Relaxed structures from a DFT study of Sc at the (11-21)[1-100] symmetric tilt grain boundary in hcp Ru

They can include metastable forms and reference structures, such as a clean host or a free molecule. Learned potentials proposed many of the starting structures, and made any amorphous part.

A periodic cell (Ru159Sc), relaxed in r2SCAN with the first 28 atoms held:
160
Lattice="9.3673 0 0 -4.6836 8.9433 0 0 0 25.8807" pbc="T T T"
Ru 2.342 2.517 0
Ru 7.025 2.517 0
Ru 0 6.989 0
Ru 4.684 6.989 0
Ru 1.033 0.376 0.723
Ru 5.717 0.376 0.723
Ru -1.309 4.848 0.723
Ru 3.375 4.848 0.723
Ru 0.158 2.822 1.337
Ru 4.842 2.822 1.337
Ru -2.184 7.294 1.337
Ru 2.5 7.294 1.337
Ru 3.35 0.806 1.944
Ru 8.034 0.806 1.944
Ru 1.008 5.278 1.944
Ru 5.692 5.278 1.944
Ru 1.333 0.806 23.937
Ru 6.017 0.806 23.937
Ru -1.008 5.278 23.937
Ru 3.675 5.278 23.937
Ru -0.158 2.822 24.543
Ru 4.526 2.822 24.543
Ru -2.5 7.294 24.543
Ru 2.184 7.294 24.543
Ru 3.65 0.376 25.157
Ru 8.334 0.376 25.157
Ru 1.309 4.848 25.157
Ru 5.992 4.848 25.157
Ru 2.499 3.229 2.605
Ru 7.182 3.229 2.604
Ru 0.157 7.702 2.606
Ru 4.84 7.702 2.605
Ru 0.973 1.204 3.248
Ru 5.657 1.205 3.246
Ru -1.369 5.676 3.246
Ru 3.315 5.677 3.245
Ru 0.192 3.658 3.883
Ru 4.874 3.659 3.884
Ru -2.15 8.132 3.886
Ru 2.533 8.129 3.884
Ru 3.312 1.629 4.533
Ru 7.996 1.629 4.534
Ru 0.97 6.099 4.535
Ru 5.654 6.1 4.537
Ru 2.53 4.071 5.183
Ru 7.214 4.072 5.185
Ru 0.189 8.543 5.183
Ru 4.87 8.546 5.182
Ru 0.974 2.043 5.828
Ru 5.66 2.041 5.829
Ru -1.368 6.513 5.827
Ru 3.317 6.516 5.826
Ru 2.531 0.01 6.467
Ru 7.212 0.011 6.459
Ru 0.188 4.478 6.467
Ru 4.871 4.482 6.462
Ru 8.002 2.45 7.103
Ru 3.321 2.455 7.102
Ru 0.977 6.913 7.102
Ru 5.657 6.923 7.096
Ru 4.879 0.419 7.747
Ru -2.147 4.883 7.747
Ru 2.53 4.898 7.746
Ru 0.191 0.422 7.751
Ru 0.981 2.854 8.416
Ru 5.655 2.87 8.39
Ru -1.37 7.328 8.393
Ru 3.311 7.33 8.401
Ru 2.538 0.823 9.015
Ru 0.194 5.313 9.031
Ru 4.886 5.324 9.042
Ru 7.209 0.823 9.06
Ru -1.348 3.283 9.692
Ru 3.34 3.318 9.681
Ru 0.974 7.745 9.687
Ru -3.695 7.77 9.68
Ru 0.151 1.236 10.313
Ru 4.887 1.243 10.297
Ru -2.192 5.717 10.321
Ru 2.512 5.71 10.347
Ru 0.964 3.727 10.948
Ru 5.684 3.663 10.981
Ru -1.339 8.106 11.001
Ru 3.338 8.14 11.001
Ru 7.187 1.666 11.596
Ru 0.156 6.134 11.599
Ru 4.881 6.174 11.557
Sc 2.474 1.698 11.68
Ru -1.295 4.113 12.237
Ru -3.672 8.541 12.244
Ru 1.028 8.579 12.208
Ru 3.511 4.214 12.29
Ru 4.722 1.956 12.947
Ru -2.342 6.431 12.946
Ru -0.121 1.956 13.023
Ru 2.26 6.445 12.991
Ru 1.32 4.038 13.62
Ru 5.977 4.097 13.654
Ru 3.619 8.546 13.679
Ru -1.044 8.561 13.666
Ru 2.151 1.604 14.336
Ru 6.871 1.635 14.291
Ru -0.143 6.094 14.265
Ru 4.5 6.085 14.261
Ru 3.666 3.634 14.885
Ru -0.993 3.655 14.913
Ru -3.365 8.106 14.894
Ru 1.32 8.122 14.908
Ru 2.169 5.689 15.542
Ru -0.176 1.219 15.561
Ru 4.506 1.223 15.563
Ru -2.518 5.695 15.554
Ru 1.353 3.263 16.2
Ru 6.048 3.25 16.192
Ru -0.984 7.716 16.19
Ru 3.699 7.712 16.192
Ru 2.143 0.796 16.842
Ru 6.824 0.803 16.846
Ru -0.198 5.273 16.837
Ru 4.486 5.264 16.824
Ru -0.978 2.834 17.489
Ru 3.708 2.832 17.493
Ru -3.322 7.303 17.487
Ru 1.367 7.302 17.482
Ru -0.197 0.388 18.141
Ru 4.491 0.389 18.134
Ru -2.536 4.865 18.134
Ru 2.15 4.862 18.138
Ru 1.364 2.424 18.78
Ru 6.047 2.426 18.78
Ru -0.979 6.897 18.778
Ru 3.706 6.894 18.778
Ru -0.189 4.459 19.416
Ru 4.495 4.458 19.413
Ru -2.532 8.931 19.416
Ru 2.152 8.929 19.416
Ru -0.977 2.024 20.054
Ru 3.706 2.023 20.05
Ru -3.318 6.495 20.05
Ru 1.364 6.495 20.052
Ru 2.151 4.056 20.696
Ru 6.835 4.055 20.696
Ru -0.191 8.527 20.697
Ru 4.493 8.527 20.695
Ru 1.37 1.615 21.346
Ru 6.054 1.614 21.346
Ru -0.971 6.088 21.345
Ru 3.712 6.087 21.345
Ru -0.192 3.647 21.997
Ru 4.492 3.646 21.997
Ru -2.533 8.118 21.998
Ru 2.15 8.118 21.998
Ru 3.708 1.196 22.635
Ru 8.392 1.195 22.635
Ru 1.367 5.667 22.635
Ru 6.05 5.668 22.635
Ru 2.184 3.224 23.275
Ru 6.867 3.224 23.275
Ru -0.158 7.695 23.275
Ru 4.525 7.694 23.275

A periodic cell (Ru159Sc), relaxed in r2SCAN with the first 28 atoms held:
160
Lattice="9.3673 0 0 -4.6836 8.9433 0 0 0 25.8807" pbc="T T T"
Ru 2.342 2.517 0
Ru 7.025 2.517 0
Ru 0 6.989 0
Ru 4.684 6.989 0
Ru 1.033 0.376 0.723
Ru 5.717 0.376 0.723
Ru -1.309 4.848 0.723
Ru 3.375 4.848 0.723
Ru 0.158 2.822 1.337
Ru 4.842 2.822 1.337
Ru -2.184 7.294 1.337
Ru 2.5 7.294 1.337
Ru 3.35 0.806 1.944
Ru 8.034 0.806 1.944
Ru 1.008 5.278 1.944
Ru 5.692 5.278 1.944
Ru 1.333 0.806 23.937
Ru 6.017 0.806 23.937
Ru -1.008 5.278 23.937
Ru 3.675 5.278 23.937
Ru -0.158 2.822 24.543
Ru 4.526 2.822 24.543
Ru -2.5 7.294 24.543
Ru 2.184 7.294 24.543
Ru 3.65 0.376 25.157
Ru 8.334 0.376 25.157
Ru 1.309 4.848 25.157
Ru 5.992 4.848 25.157
Ru 2.494 3.22 2.604
Ru 7.178 3.221 2.606
Ru 0.152 7.693 2.605
Ru 4.836 7.693 2.605
Ru 0.969 1.191 3.247
Ru 5.652 1.192 3.248
Ru -1.373 5.661 3.247
Ru 3.311 5.661 3.245
Ru 0.184 3.641 3.885
Ru 4.867 3.643 3.882
Ru -2.158 8.113 3.882
Ru 2.526 8.113 3.883
Ru 3.304 1.606 4.535
Ru 7.988 1.608 4.537
Ru 0.962 6.078 4.535
Ru 5.647 6.079 4.536
Ru 2.521 4.046 5.183
Ru 7.205 4.045 5.183
Ru 0.179 8.515 5.184
Ru 4.862 8.516 5.186
Ru 0.966 2.013 5.825
Ru 5.646 2.011 5.825
Ru -1.377 6.483 5.828
Ru 3.305 6.483 5.829
Ru 0.177 4.448 6.464
Ru 4.858 4.446 6.467
Ru -2.168 8.922 6.463
Ru 2.517 8.92 6.463
Ru 3.304 2.412 7.098
Ru 7.986 2.411 7.108
Ru 0.962 6.878 7.103
Ru 5.647 6.88 7.101
Ru 0.18 0.377 7.74
Ru 4.859 0.368 7.747
Ru 2.519 4.848 7.75
Ru -2.166 4.855 7.749
Ru 0.958 2.817 8.397
Ru 5.641 2.814 8.394
Ru -1.381 7.295 8.396
Ru 3.302 7.282 8.394
Ru 7.205 0.773 9.045
Ru 4.866 5.258 9.04
Ru 2.521 0.78 9.051
Ru 0.172 5.248 9.06
Ru -1.383 3.212 9.655
Ru 3.317 3.218 9.705
Ru -3.729 7.711 9.684
Ru 0.964 7.706 9.671
Ru 0.148 1.211 10.325
Ru 4.845 1.186 10.316
Ru -2.2 5.696 10.324
Ru 2.49 5.676 10.326
Ru 1.012 3.611 10.958
Ru 5.632 3.592 10.952
Ru -1.356 8.081 11.005
Ru 3.35 8.078 10.987
Ru 7.188 1.546 11.64
Ru 2.489 1.59 11.63
Ru 4.858 6.041 11.603
Ru 0.193 6.119 11.562
Ru 3.358 4.061 12.222
Ru -3.694 8.537 12.184
Ru 1.014 8.528 12.216
Sc -1.275 4.071 12.313
Ru 0.098 1.905 12.908
Ru 4.708 1.94 12.907
Ru 2.343 6.424 12.95
Ru -2.401 6.496 12.982
Ru 5.881 4.139 13.616
Ru 3.616 8.611 13.645
Ru 1.343 4.113 13.693
Ru -1.017 8.598 13.675
Ru 2.215 1.687 14.316
Ru 6.884 1.733 14.287
Ru -0.15 6.139 14.267
Ru 4.539 6.2 14.292
Ru 3.685 3.708 14.905
Ru -3.337 8.178 14.899
Ru 1.337 8.18 14.885
Ru -0.976 3.699 14.963
Ru -2.497 5.744 15.533
Ru -0.147 1.269 15.552
Ru 4.546 1.275 15.559
Ru 2.176 5.755 15.562
Ru 1.37 3.304 16.201
Ru 6.053 3.31 16.199
Ru -0.968 7.779 16.19
Ru 3.713 7.783 16.198
Ru 2.161 0.848 16.838
Ru 6.844 0.853 16.829
Ru -0.178 5.339 16.845
Ru 4.498 5.324 16.832
Ru -0.96 2.879 17.488
Ru 3.726 2.881 17.493
Ru -3.302 7.343 17.477
Ru 1.38 7.352 17.485
Ru -0.177 0.432 18.136
Ru 4.503 0.433 18.135
Ru -2.525 4.905 18.138
Ru 2.162 4.906 18.138
Ru 1.379 2.462 18.785
Ru 6.06 2.462 18.777
Ru -0.967 6.935 18.783
Ru 3.72 6.936 18.78
Ru 2.164 0.018 19.417
Ru 6.848 0.022 19.416
Ru -0.178 4.492 19.42
Ru 4.506 4.493 19.418
Ru -0.967 2.053 20.053
Ru 3.716 2.053 20.053
Ru -3.31 6.525 20.051
Ru 1.374 6.527 20.051
Ru 2.16 4.083 20.697
Ru 6.844 4.082 20.694
Ru -0.182 8.554 20.697
Ru 4.502 8.553 20.695
Ru 1.378 1.637 21.344
Ru 6.062 1.638 21.345
Ru -0.964 6.109 21.346
Ru 3.719 6.109 21.345
Ru -0.187 3.664 21.999
Ru 4.496 3.663 21.998
Ru -2.53 8.136 21.997
Ru 2.154 8.137 21.996
Ru 3.713 1.209 22.636
Ru 8.397 1.209 22.635
Ru 1.372 5.681 22.635
Ru 6.055 5.68 22.635
Ru 2.185 3.232 23.276
Ru 6.869 3.232 23.276
Ru -0.157 7.703 23.276
Ru 4.527 7.703 23.276

A periodic cell (Ru159Sc), relaxed in r2SCAN with the first 28 atoms held:
160
Lattice="9.3673 0 0 -4.6836 8.9433 0 0 0 25.8807" pbc="T T T"
Ru 2.342 2.517 0
Ru 7.025 2.517 0
Ru 0 6.989 0
Ru 4.684 6.989 0
Ru 1.033 0.376 0.723
Ru 5.717 0.376 0.723
Ru -1.309 4.848 0.723
Ru 3.375 4.848 0.723
Ru 0.158 2.822 1.337
Ru 4.842 2.822 1.337
Ru -2.184 7.294 1.337
Ru 2.5 7.294 1.337
Ru 3.35 0.806 1.944
Ru 8.034 0.806 1.944
Ru 1.008 5.278 1.944
Ru 5.692 5.278 1.944
Ru 1.333 0.806 23.937
Ru 6.017 0.806 23.937
Ru -1.008 5.278 23.937
Ru 3.675 5.278 23.937
Ru -0.158 2.822 24.543
Ru 4.526 2.822 24.543
Ru -2.5 7.294 24.543
Ru 2.184 7.294 24.543
Ru 3.65 0.376 25.157
Ru 8.334 0.376 25.157
Ru 1.309 4.848 25.157
Ru 5.992 4.848 25.157
Ru 2.497 3.234 2.605
Ru 7.181 3.235 2.603
Ru 0.156 7.707 2.603
Ru 4.84 7.706 2.604
Ru 0.969 1.213 3.249
Ru 5.654 1.21 3.246
Ru -1.371 5.684 3.247
Ru 3.312 5.682 3.247
Ru 0.188 3.667 3.879
Ru 4.873 3.668 3.882
Ru -2.154 8.14 3.885
Ru 2.531 8.139 3.885
Ru 3.311 1.643 4.533
Ru 7.992 1.64 4.533
Ru 0.967 6.111 4.532
Ru 5.65 6.112 4.534
Ru 2.528 4.088 5.188
Ru 7.21 4.086 5.187
Ru 0.184 8.56 5.181
Ru 4.868 8.556 5.18
Ru 0.968 2.056 5.826
Ru 5.655 2.058 5.822
Ru -1.371 6.532 5.827
Ru 3.311 6.526 5.835
Ru 2.526 0.033 6.461
Ru 7.209 0.022 6.466
Ru 0.18 4.505 6.459
Ru 4.864 4.499 6.462
Ru 3.314 2.474 7.109
Ru 7.992 2.472 7.105
Ru 0.976 6.948 7.092
Ru 5.651 6.934 7.098
Ru 0.188 0.439 7.744
Ru 4.874 0.436 7.749
Ru -2.155 4.921 7.74
Ru 2.524 4.906 7.773
Ru 0.971 2.877 8.365
Ru 5.659 2.874 8.406
Ru -1.383 7.376 8.396
Ru 3.312 7.363 8.392
Ru 4.869 5.329 9.048
Ru 0.177 5.37 9.021
Ru 7.22 0.848 9.052
Ru 2.528 0.869 9.054
Ru -1.392 3.309 9.659
Ru 3.345 3.299 9.682
Ru -3.692 7.783 9.668
Ru 0.976 7.77 9.692
Ru 0.153 1.239 10.325
Ru 4.85 1.274 10.335
Ru -2.183 5.749 10.337
Ru 2.533 5.792 10.317
Sc 1.019 3.722 11.032
Ru 5.694 3.705 10.989
Ru -1.357 8.203 10.972
Ru 3.346 8.178 11.01
Ru 2.543 1.646 11.625
Ru 7.223 1.706 11.569
Ru 0.084 6.249 11.597
Ru 4.867 6.196 11.569
Ru -3.643 8.614 12.231
Ru 1.089 8.636 12.247
Ru -1.288 4.13 12.266
Ru 3.555 4.188 12.344
Ru -0.071 1.917 13.013
Ru 4.652 1.944 12.99
Ru -2.382 6.439 12.967
Ru 2.251 6.406 12.963
Ru 1.347 4.02 13.702
Ru 5.975 4.048 13.653
Ru -1.011 8.52 13.671
Ru 3.635 8.499 13.668
Ru 2.184 1.579 14.276
Ru 6.872 1.593 14.271
Ru -0.154 6.042 14.252
Ru 4.501 6.053 14.266
Ru -0.988 3.614 14.908
Ru 3.679 3.612 14.909
Ru -3.352 8.082 14.895
Ru 1.324 8.083 14.895
Ru -2.517 5.662 15.544
Ru -0.168 1.184 15.564
Ru 4.518 1.189 15.566
Ru 2.176 5.674 15.559
Ru 1.366 3.215 16.202
Ru 6.059 3.218 16.2
Ru -0.976 7.682 16.181
Ru 3.71 7.683 16.195
Ru 2.154 0.774 16.838
Ru 6.835 0.772 16.834
Ru -0.193 5.247 16.84
Ru 4.495 5.241 16.836
Ru -0.973 2.807 17.489
Ru 3.716 2.804 17.499
Ru -3.311 7.28 17.483
Ru 1.37 7.278 17.488
Ru -0.186 0.366 18.135
Ru 4.496 0.364 18.135
Ru -2.528 4.842 18.135
Ru 2.155 4.84 18.139
Ru 1.371 2.405 18.779
Ru 6.054 2.403 18.777
Ru -0.973 6.876 18.778
Ru 3.711 6.876 18.779
Ru -0.183 4.441 19.412
Ru 4.501 4.441 19.416
Ru -2.526 8.911 19.414
Ru 2.159 8.912 19.415
Ru -0.971 2.007 20.053
Ru 3.711 2.006 20.052
Ru -3.314 6.479 20.051
Ru 1.369 6.479 20.053
Ru 2.155 4.04 20.697
Ru 6.839 4.041 20.696
Ru -0.186 8.512 20.696
Ru 4.497 8.512 20.697
Ru 1.374 1.602 21.348
Ru 6.058 1.603 21.346
Ru -0.968 6.074 21.345
Ru 3.716 6.076 21.346
Ru -0.188 3.637 21.998
Ru 4.495 3.637 21.998
Ru -2.53 8.108 21.996
Ru 2.153 8.109 21.998
Ru 3.71 1.188 22.635
Ru 8.393 1.188 22.634
Ru 1.368 5.66 22.634
Ru 6.052 5.661 22.634
Ru 2.186 3.219 23.275
Ru 6.869 3.219 23.275
Ru -0.156 7.69 23.274
Ru 4.528 7.69 23.274

A periodic cell (Ru159Sc), relaxed in r2SCAN with the first 28 atoms held:
160
Lattice="9.3673 0 0 -4.6836 8.9433 0 0 0 25.8807" pbc="T T T"
Ru 2.342 2.517 0
Ru 7.025 2.517 0
Ru 0 6.989 0
Ru 4.684 6.989 0
Ru 1.033 0.376 0.723
Ru 5.717 0.376 0.723
Ru -1.309 4.848 0.723
Ru 3.375 4.848 0.723
Ru 0.158 2.822 1.337
Ru 4.842 2.822 1.337
Ru -2.184 7.294 1.337
Ru 2.5 7.294 1.337
Ru 3.35 0.806 1.944
Ru 8.034 0.806 1.944
Ru 1.008 5.278 1.944
Ru 5.692 5.278 1.944
Ru 1.333 0.806 23.937
Ru 6.017 0.806 23.937
Ru -1.008 5.278 23.937
Ru 3.675 5.278 23.937
Ru -0.158 2.822 24.543
Ru 4.526 2.822 24.543
Ru -2.5 7.294 24.543
Ru 2.184 7.294 24.543
Ru 3.65 0.376 25.157
Ru 8.334 0.376 25.157
Ru 1.309 4.848 25.157
Ru 5.992 4.848 25.157
Ru 2.499 3.227 2.604
Ru 7.182 3.227 2.605
Ru 0.157 7.699 2.604
Ru 4.84 7.698 2.603
Ru 0.974 1.2 3.245
Ru 5.658 1.199 3.245
Ru -1.367 5.671 3.246
Ru 3.316 5.671 3.245
Ru 0.192 3.653 3.882
Ru 4.876 3.652 3.882
Ru -2.149 8.125 3.885
Ru 2.535 8.126 3.883
Ru 3.315 1.623 4.534
Ru 7.999 1.622 4.537
Ru 0.973 6.094 4.533
Ru 5.656 6.093 4.535
Ru 2.533 4.064 5.185
Ru 7.218 4.064 5.185
Ru 0.192 8.535 5.183
Ru 4.876 8.535 5.184
Ru 0.978 2.031 5.823
Ru 5.662 2.033 5.827
Ru -1.364 6.503 5.829
Ru 3.321 6.504 5.829
Ru 7.216 0.001 6.464
Ru 0.189 4.471 6.462
Ru 4.874 4.47 6.464
Ru -2.15 8.942 6.46
Ru 3.323 2.434 7.102
Ru 8.005 2.437 7.101
Ru 0.982 6.91 7.097
Ru 5.665 6.906 7.098
Ru 0.203 0.405 7.747
Ru 4.884 0.404 7.741
Ru 2.539 4.878 7.742
Ru -2.144 4.872 7.752
Ru 5.666 2.846 8.396
Ru 0.981 2.858 8.388
Ru -1.36 7.314 8.395
Ru 3.322 7.319 8.391
Ru 7.23 0.816 9.046
Ru 0.196 5.298 9.041
Ru 4.886 5.285 9.045
Ru 2.546 0.811 9.051
Ru -1.354 3.261 9.709
Ru 3.325 3.272 9.677
Ru -3.698 7.73 9.688
Ru 0.991 7.735 9.687
Ru 0.185 1.228 10.274
Ru 4.857 1.234 10.332
Ru -2.171 5.717 10.317
Ru 2.515 5.726 10.32
Ru 1.032 3.679 10.96
Ru 5.7 3.669 10.989
Ru -1.313 8.113 10.985
Ru 3.371 8.151 10.993
Ru 2.564 1.626 11.553
Ru 7.16 1.627 11.602
Ru 0.202 6.096 11.608
Ru 4.839 6.108 11.6
Ru -1.336 4.146 12.194
Ru 3.363 4.084 12.206
Ru -3.62 8.555 12.239
Ru 1.046 8.552 12.241
Sc -0.001 1.988 12.941
Ru 4.682 1.962 12.94
Ru 2.388 6.436 12.908
Ru -2.386 6.436 12.968
Ru -1.051 8.553 13.639
Ru 3.615 8.556 13.64
Ru 1.331 4.15 13.685
Ru 5.998 4.087 13.673
Ru 2.204 1.629 14.277
Ru 6.8 1.628 14.326
Ru -0.208 6.099 14.275
Ru 4.524 6.111 14.283
Ru -1.035 3.681 14.92
Ru 3.664 3.671 14.892
Ru 1.311 8.115 14.896
Ru -3.374 8.153 14.888
Ru 4.509 1.235 15.549
Ru -0.188 1.229 15.607
Ru -2.516 5.728 15.559
Ru 2.169 5.718 15.564
Ru 1.351 3.264 16.171
Ru 6.04 3.275 16.203
Ru -0.993 7.738 16.195
Ru 3.696 7.732 16.194
Ru 2.134 0.817 16.834
Ru 6.818 0.812 16.829
Ru -0.199 5.299 16.84
Ru 4.478 5.285 16.836
Ru 3.7 2.846 17.484
Ru -0.984 2.859 17.492
Ru -3.325 7.32 17.488
Ru 1.357 7.315 17.486
Ru -0.204 0.406 18.134
Ru 4.481 0.405 18.141
Ru -2.541 4.878 18.139
Ru 2.142 4.873 18.128
Ru 1.36 2.439 18.779
Ru 6.043 2.436 18.779
Ru -0.984 6.912 18.783
Ru 3.7 6.908 18.782
Ru 2.15 0.001 19.416
Ru -0.191 4.47 19.419
Ru 4.491 4.469 19.416
Ru 2.148 8.941 19.42
Ru -0.981 2.033 20.057
Ru 3.703 2.035 20.053
Ru -3.324 6.506 20.051
Ru 1.361 6.504 20.051
Ru 2.148 4.064 20.696
Ru 6.832 4.065 20.696
Ru -0.194 8.536 20.697
Ru 4.489 8.536 20.697
Ru 1.367 1.623 21.343
Ru 6.05 1.624 21.346
Ru -0.974 6.095 21.347
Ru 3.71 6.093 21.345
Ru -0.194 3.653 21.997
Ru 4.489 3.652 21.998
Ru -2.537 8.126 21.997
Ru 2.147 8.125 21.995
Ru 3.707 1.2 22.636
Ru 8.391 1.201 22.635
Ru 1.366 5.672 22.636
Ru 6.05 5.672 22.636
Ru 2.183 3.227 23.276
Ru 6.865 3.227 23.276
Ru -0.16 7.698 23.276
Ru 4.524 7.697 23.277

A periodic cell (Ru159Sc), relaxed in r2SCAN with the first 28 atoms held:
160
Lattice="9.3673 0 0 -4.6836 8.9433 0 0 0 25.8807" pbc="T T T"
Ru 2.342 2.517 0
Ru 7.025 2.517 0
Ru 0 6.989 0
Ru 4.684 6.989 0
Ru 1.033 0.376 0.723
Ru 5.717 0.376 0.723
Ru -1.309 4.848 0.723
Ru 3.375 4.848 0.723
Ru 0.158 2.822 1.337
Ru 4.842 2.822 1.337
Ru -2.184 7.294 1.337
Ru 2.5 7.294 1.337
Ru 3.35 0.806 1.944
Ru 8.034 0.806 1.944
Ru 1.008 5.278 1.944
Ru 5.692 5.278 1.944
Ru 1.333 0.806 23.937
Ru 6.017 0.806 23.937
Ru -1.008 5.278 23.937
Ru 3.675 5.278 23.937
Ru -0.158 2.822 24.543
Ru 4.526 2.822 24.543
Ru -2.5 7.294 24.543
Ru 2.184 7.294 24.543
Ru 3.65 0.376 25.157
Ru 8.334 0.376 25.157
Ru 1.309 4.848 25.157
Ru 5.992 4.848 25.157
Ru 2.497 3.231 2.605
Ru 7.183 3.229 2.604
Ru 0.156 7.7 2.604
Ru 4.841 7.703 2.607
Ru 0.973 1.203 3.241
Ru 5.656 1.205 3.244
Ru -1.369 5.676 3.246
Ru 3.315 5.675 3.248
Ru 0.189 3.657 3.88
Ru 4.873 3.659 3.882
Ru -2.151 8.13 3.882
Ru 2.531 8.132 3.88
Ru 3.311 1.629 4.537
Ru 7.993 1.631 4.537
Ru 0.969 6.103 4.531
Ru 5.653 6.099 4.53
Ru 2.529 4.075 5.183
Ru 7.213 4.07 5.189
Ru 0.186 8.544 5.18
Ru 4.874 8.542 5.184
Ru 0.974 2.048 5.826
Ru 5.658 2.044 5.826
Ru -1.37 6.507 5.833
Ru 3.314 6.519 5.828
Ru 2.53 0.013 6.466
Ru 7.208 0.015 6.467
Ru 0.178 4.491 6.456
Ru 4.869 4.477 6.462
Ru 8.003 2.441 7.119
Ru 3.315 2.456 7.097
Ru 0.975 6.918 7.102
Ru 5.656 6.918 7.101
Ru 0.182 0.408 7.718
Ru 4.875 0.406 7.75
Ru -2.154 4.895 7.737
Ru 2.541 4.907 7.748
Ru 0.982 2.902 8.367
Ru 5.651 2.864 8.395
Ru -1.371 7.322 8.398
Ru 3.316 7.337 8.408
Ru 2.566 0.824 9.025
Ru 7.196 0.826 9.032
Ru 4.864 5.293 9.047
Ru 0.198 5.287 9.061
Ru -1.386 3.324 9.677
Ru 3.302 3.28 9.696
Ru -3.695 7.707 9.685
Ru 0.981 7.753 9.697
Ru 4.833 1.259 10.331
Ru -2.182 5.73 10.341
Ru 2.517 5.726 10.322
Sc 0.187 1.258 10.375
Ru 1.034 3.742 11.015
Ru 5.68 3.691 10.987
Ru 3.315 8.094 11.017
Ru -1.351 8.158 10.975
Ru 2.555 1.649 11.618
Ru 7.103 1.701 11.639
Ru 0.138 6.165 11.607
Ru 4.861 6.159 11.606
Ru -1.289 4.111 12.214
Ru 3.396 4.125 12.237
Ru 1.05 8.579 12.243
Ru -3.59 8.566 12.305
Ru 4.723 1.965 12.922
Ru -2.315 6.403 12.941
Ru -0.119 1.965 13.045
Ru 2.301 6.423 12.972
Ru 1.299 4.064 13.656
Ru 6.002 4.09 13.672
Ru 3.637 8.535 13.667
Ru -1.05 8.564 13.655
Ru 2.129 1.606 14.271
Ru 6.872 1.627 14.287
Ru -0.154 6.101 14.285
Ru 4.507 6.088 14.284
Ru 3.666 3.626 14.879
Ru -1.015 3.655 14.916
Ru -3.355 8.104 14.909
Ru 1.329 8.12 14.904
Ru 2.183 5.686 15.545
Ru -0.163 1.218 15.57
Ru 4.5 1.221 15.564
Ru -2.507 5.692 15.567
Ru 6.041 3.245 16.191
Ru 1.365 3.251 16.198
Ru -0.981 7.72 16.192
Ru 3.7 7.719 16.199
Ru 2.15 0.798 16.832
Ru 6.822 0.798 16.842
Ru -0.194 5.274 16.842
Ru 4.487 5.269 16.832
Ru -0.975 2.831 17.489
Ru 3.708 2.833 17.489
Ru -3.318 7.302 17.491
Ru 1.37 7.3 17.485
Ru -0.195 0.39 18.141
Ru 4.491 0.39 18.131
Ru -2.534 4.862 18.135
Ru 2.152 4.86 18.137
Ru 1.365 2.423 18.778
Ru 6.049 2.425 18.781
Ru -0.977 6.897 18.781
Ru 3.708 6.894 18.78
Ru -0.187 4.458 19.417
Ru 4.497 4.458 19.416
Ru -2.531 8.93 19.418
Ru 2.155 8.929 19.415
Ru -0.977 2.023 20.055
Ru 3.708 2.022 20.051
Ru -3.317 6.494 20.054
Ru 1.366 6.495 20.052
Ru 2.152 4.055 20.696
Ru 6.836 4.055 20.697
Ru -0.19 8.527 20.697
Ru 4.494 8.525 20.698
Ru 1.371 1.615 21.346
Ru 6.055 1.614 21.345
Ru -0.97 6.086 21.346
Ru 3.713 6.086 21.346
Ru -0.192 3.647 21.998
Ru 4.493 3.646 21.997
Ru -2.532 8.118 21.997
Ru 2.15 8.117 21.997
Ru 3.709 1.196 22.635
Ru 8.393 1.195 22.636
Ru 1.367 5.667 22.635
Ru 6.051 5.668 22.635
Ru 2.184 3.223 23.275
Ru 6.868 3.223 23.276
Ru -0.158 7.695 23.275
Ru 4.526 7.695 23.276
